Relaxed surfaces of LaTmSc2O6 (Pmc21)

Miller indices refer to the conventional cell with roughly a = 8.0 Å, b = 5.5 Å, c = 5.7 Å. A slab's termination, or an adsorbate's site, needn't be the most stable one. Unless it was free, the lattice is the bulk crystal's, which may come from another functional.

A (010) slab (4 La, 24 O, 8 Sc and 4 Tm atoms), relaxed in r2SCAN:
40
Lattice="5.7355 0 0 0 7.9981 0 0 0 26.0326" pbc="T T F"
O 3.719 2.282 8.064
O 3.719 5.716 8.064
La 2.956 0 8.504
O 5.364 0 8.634
O 0.537 3.999 8.706
Tm 2.684 3.999 8.846
Sc 5.531 2.07 8.926
Sc 5.531 5.928 8.926
O 1.7 1.536 9.901
O 1.7 6.462 9.901
O 4.781 1.954 10.755
O 4.781 6.044 10.755
O 3.097 3.999 10.941
La 0.267 0 11.46
Sc 2.821 2.029 11.579
Sc 2.821 5.97 11.579
Tm 5.225 3.999 11.937
O 2.745 0 12.159
O 1.126 2.613 12.719
O 1.126 5.385 12.719
O 3.994 2.613 13.314
O 3.994 5.385 13.314
O 5.613 0 13.874
Tm 2.357 3.999 14.096
Sc 5.689 2.029 14.454
Sc 5.689 5.97 14.454
La 3.135 0 14.573
O 0.23 3.999 15.092
O 1.913 1.954 15.277
O 1.913 6.044 15.277
O 4.567 1.536 16.131
O 4.567 6.462 16.131
Sc 2.663 2.07 17.106
Sc 2.663 5.928 17.106
Tm 5.552 3.999 17.186
O 3.405 3.999 17.327
O 2.496 0 17.399
La 0.088 0 17.528
O 0.851 2.282 17.968
O 0.851 5.716 17.968

A (001) slab (4 La, 24 O, 8 Sc and 4 Tm atoms), relaxed in r2SCAN with the first 16 atoms held:
40
Lattice="5.4972 0 0 0 7.9981 0 0 0 26.463" pbc="T T F"
Tm 4.217 3.999 11.429
O 0.871 0 11.619
Sc 1.398 2.09 11.781
Sc 1.398 5.908 11.781
La 4.05 0 12.076
O 2.139 3.999 12.153
O 5.196 2.596 12.908
O 5.196 5.402 12.908
O 2.41 1.631 13.555
O 2.41 6.367 13.555
Tm 1.28 3.999 14.297
O 4.627 0 14.487
Sc 4.099 2.09 14.649
Sc 4.099 5.908 14.649
La 1.447 0 14.944
O 3.358 3.999 15.021
O 2.199 2.006 8.036
O 2.199 5.992 8.036
O 4.597 0 8.708
Tm 1.547 3.999 8.808
Sc 3.996 1.971 8.966
Sc 3.996 6.027 8.966
La 1.402 0 9.08
O 3.604 3.999 9.241
O 0.266 2.567 10.036
O 0.266 5.431 10.036
O 3.09 1.651 10.678
O 3.09 6.347 10.678
O 0.349 2.555 15.663
O 0.349 5.443 15.663
O 2.996 1.558 16.38
O 2.996 6.441 16.38
Tm 4.052 3.999 17.264
Sc 1.215 2.173 17.437
Sc 1.215 5.825 17.437
O 0.947 0 17.469
La 4.141 0 17.812
O 2.027 3.999 17.862
O 4.928 2.292 18.286
O 4.928 5.707 18.286

A (211) slab (8 La, 48 O, 16 Sc and 8 Tm atoms), relaxed in r2SCAN with the first 32 atoms held:
80
Lattice="7.9445 0 0 -0.3369 11.2681 0 0 0 26.5206" pbc="T T F"
O 5.115 0.675 11.142
Tm 4.687 9.466 11.646
Tm 0.585 9.37 11.742
Sc 3.126 0.719 11.816
Sc 7.131 0.744 11.791
O 4.972 5.829 11.948
Sc 2.991 6.506 11.918
Sc 6.929 6.481 11.943
La 1.234 3.431 12.049
La 5.308 3.506 11.974
O 0.974 7.155 11.982
O 1.168 0.719 12.468
O 3.374 2.55 12.938
O 6.432 10.239 12.859
O 7.511 4.776 13.009
O 3.772 8.056 13.067
O 6.649 2.037 13.454
O 3.37 10.934 13.529
O 2.628 5.452 13.699
O 6.686 7.278 13.85
O 0.974 9.147 13.959
Tm 0.883 6.67 14.463
Tm 4.725 6.574 14.559
Sc 2.991 9.216 14.608
Sc 6.929 9.192 14.633
Sc 7.131 3.71 14.735
La 1.504 0.71 14.791
O 1.168 3.034 14.765
Sc 3.126 3.686 14.76
O 5.115 4.36 14.799
La 5.375 0.636 14.866
O 4.972 9.191 15.285
O 2.971 5.514 8.095
O 6.629 7.431 8.146
O 2.877 0.005 8.267
O 6.797 1.384 8.297
O 1.004 3.208 8.427
Tm 4.839 0.864 9.025
Tm 1.059 1.01 8.959
Sc 7.007 3.275 9.002
Sc 2.864 3.745 9.036
La 4.993 6.252 9.143
La 1.011 6.432 9.058
Sc 6.786 9.149 9.113
O 4.916 3.368 9.228
O 0.915 8.723 9.173
Sc 2.783 9.467 9.17
O 4.855 9.935 9.253
O 7.12 5.239 10.032
O 3.409 7.642 10.149
O 2.631 1.924 10.19
O 7.607 10.842 10.241
O 2.471 4.862 10.678
O 7.391 2.5 10.784
O 6.493 8.262 10.903
O 2.557 10.102 11.038
O 2.66 7.395 15.61
O 7.196 11.005 15.731
O 3.658 1.976 15.775
O 0.012 5.252 15.806
O 2.434 10.469 16.26
O 6.791 2.547 16.405
O 7.439 8.129 16.384
O 2.85 4.535 16.71
O 5.108 6.315 16.921
Tm 0.863 3.637 17.217
Tm 5.154 3.866 17.254
O 5.276 0.215 17.375
Sc 7.226 6.27 17.372
Sc 3.002 6.511 17.408
Sc 7.312 0.674 17.547
O 1.275 1.528 17.543
Sc 3.419 1.168 17.59
La 5.262 9.168 17.606
La 1.19 9.109 17.743
O 1.108 6.675 18.081
O 7.043 4.482 18.214
O 3.356 8.278 18.377
O 4.124 2.634 18.531
O 7.246 10.253 18.531

A (210) slab (8 La, 48 O, 16 Sc and 8 Tm atoms), relaxed in r2SCAN:
80
Lattice="5.7355 0 0 0 13.5958 0 0 0 29.5999" pbc="T T F"
O 2.869 9.983 8.094
O 4.249 5.875 8.647
O 1.515 6.12 8.553
La 2.957 7.853 8.843
Sc 2.765 4.642 9.047
O 1.206 3.242 9.318
Tm 2.374 1.368 9.509
Sc 2.686 11.252 9.467
O 0.406 0.491 9.605
O 3.848 2.943 9.794
O 3.27 13.127 10.212
La 0.068 5.827 10.296
Sc 5.614 2.328 10.516
O 1.062 10.921 10.551
O 1.505 8.034 10.841
O 3.979 10.557 10.829
O 2.622 5.369 11.012
O 4.384 7.683 10.969
Tm 5.378 12.634 10.958
Sc 5.619 9.286 11.08
O 1.804 1.694 11.604
O 4.682 1.075 11.997
O 5.529 3.914 12.024
Sc 2.77 7.117 12.204
La 3.116 3.578 12.293
Sc 2.874 0.118 12.377
Tm 2.482 10.507 12.571
O 1.108 12.596 12.682
O 0.323 9.669 12.974
O 3.953 12.1 13.076
O 1.12 6.532 13.516
O 3.22 8.722 13.545
O 3.995 6.029 13.669
La 0.27 1.431 13.881
Sc 5.714 4.824 13.913
Sc 5.703 11.462 14.052
O 1.749 3.752 14.211
O 2.712 0.982 14.25
Tm 5.32 8.006 14.272
O 4.673 3.205 14.712
O 1.806 10.91 14.888
Tm 2.452 6.11 15.328
O 5.579 13.133 15.35
O 4.617 10.363 15.389
Sc 2.836 2.653 15.548
Sc 2.847 9.291 15.687
La 3.138 12.684 15.719
O 1.128 8.086 15.931
O 0.352 5.394 16.055
O 3.988 7.583 16.084
O 1.085 2.016 16.523
O 3.191 4.446 16.626
O 3.976 1.519 16.918
Tm 5.35 3.608 17.029
Sc 0.006 0.401 17.223
La 0.248 10.537 17.307
Sc 5.638 6.998 17.396
O 2.661 10.201 17.576
O 1.814 13.04 17.603
O 4.672 12.421 17.996
Sc 2.751 4.829 18.52
Tm 2.51 1.482 18.642
O 1.516 6.433 18.631
O 5.49 8.746 18.588
O 1.111 3.558 18.771
O 4.372 6.081 18.759
O 3.93 3.194 19.048
Sc 2.746 11.787 19.084
La 2.936 8.288 19.304
O 0.402 0.988 19.388
O 0.98 11.173 19.806
O 3.274 0.029 19.995
Sc 5.554 2.863 20.133
Tm 5.241 12.747 20.09
O 4.073 10.873 20.282
Sc 5.633 9.473 20.553
La 0.089 6.262 20.757
O 4.383 7.995 21.047
O 1.382 8.24 20.953
O 0.001 4.132 21.506

A (100) slab (8 La, 48 O, 16 Sc and 8 Tm atoms), relaxed in r2SCAN:
80
Lattice="5.7355 0 0 0 10.9944 0 0 0 31.6362" pbc="T T F"
O 3.201 7.538 7.803
O 0.333 8.953 7.803
Tm 5.251 7.056 8.222
Tm 2.384 9.436 8.222
O 1.246 0.232 9.272
O 4.113 5.265 9.272
O 0.97 5.847 9.327
O 3.838 10.645 9.327
Sc 2.763 6.671 9.644
Sc 5.631 9.821 9.644
Sc 2.832 1.346 9.875
Sc 5.699 4.151 9.875
O 4.629 7.954 10.09
O 1.761 8.537 10.09
O 4.442 2.56 10.293
O 1.574 2.937 10.293
O 2.677 0.829 11.845
La 0.207 1.459 11.81
La 3.075 4.038 11.81
O 5.545 4.668 11.845
O 2.647 6.372 11.793
La 0.247 7.011 11.78
La 3.115 9.481 11.78
O 5.514 10.119 11.793
O 4.551 7.933 13.407
O 1.683 8.559 13.407
O 4.571 2.425 13.453
O 1.703 3.072 13.453
Sc 2.805 1.391 13.917
Sc 5.672 4.106 13.917
Sc 2.802 6.891 13.897
Sc 5.67 9.6 13.897
O 1.065 0.296 14.408
O 3.933 5.201 14.408
O 1.075 5.791 14.435
O 3.943 10.701 14.435
Tm 5.324 1.275 15.809
O 3.18 2.141 15.83
O 0.312 3.356 15.83
Tm 2.456 4.223 15.809
Tm 5.324 6.772 15.827
O 3.18 7.638 15.806
O 0.312 8.853 15.806
Tm 2.456 9.72 15.827
O 1.075 0.294 17.202
O 3.943 5.203 17.202
O 1.065 5.793 17.228
O 3.933 10.698 17.228
Sc 2.802 1.394 17.739
Sc 5.67 4.103 17.739
Sc 2.805 6.889 17.719
Sc 5.672 9.603 17.719
O 4.551 2.435 18.229
O 1.683 3.062 18.229
O 4.571 7.922 18.184
O 1.703 8.569 18.184
O 2.647 0.875 19.844
O 5.514 4.622 19.844
O 2.677 6.326 19.791
La 0.207 6.957 19.826
La 3.075 9.535 19.826
O 5.545 10.166 19.791
La 0.247 1.513 19.856
La 3.115 3.984 19.856
O 4.442 8.058 21.343
O 1.574 8.434 21.343
O 4.629 2.457 21.547
O 1.761 3.04 21.547
Sc 2.832 6.844 21.761
Sc 5.699 9.648 21.761
Sc 2.763 1.173 21.992
Sc 5.631 4.324 21.992
O 0.97 0.35 22.309
O 3.838 5.148 22.309
O 1.246 5.729 22.364
O 4.113 10.762 22.364
Tm 5.251 1.559 23.414
Tm 2.384 3.938 23.414
O 3.201 2.041 23.833
O 0.333 3.456 23.833
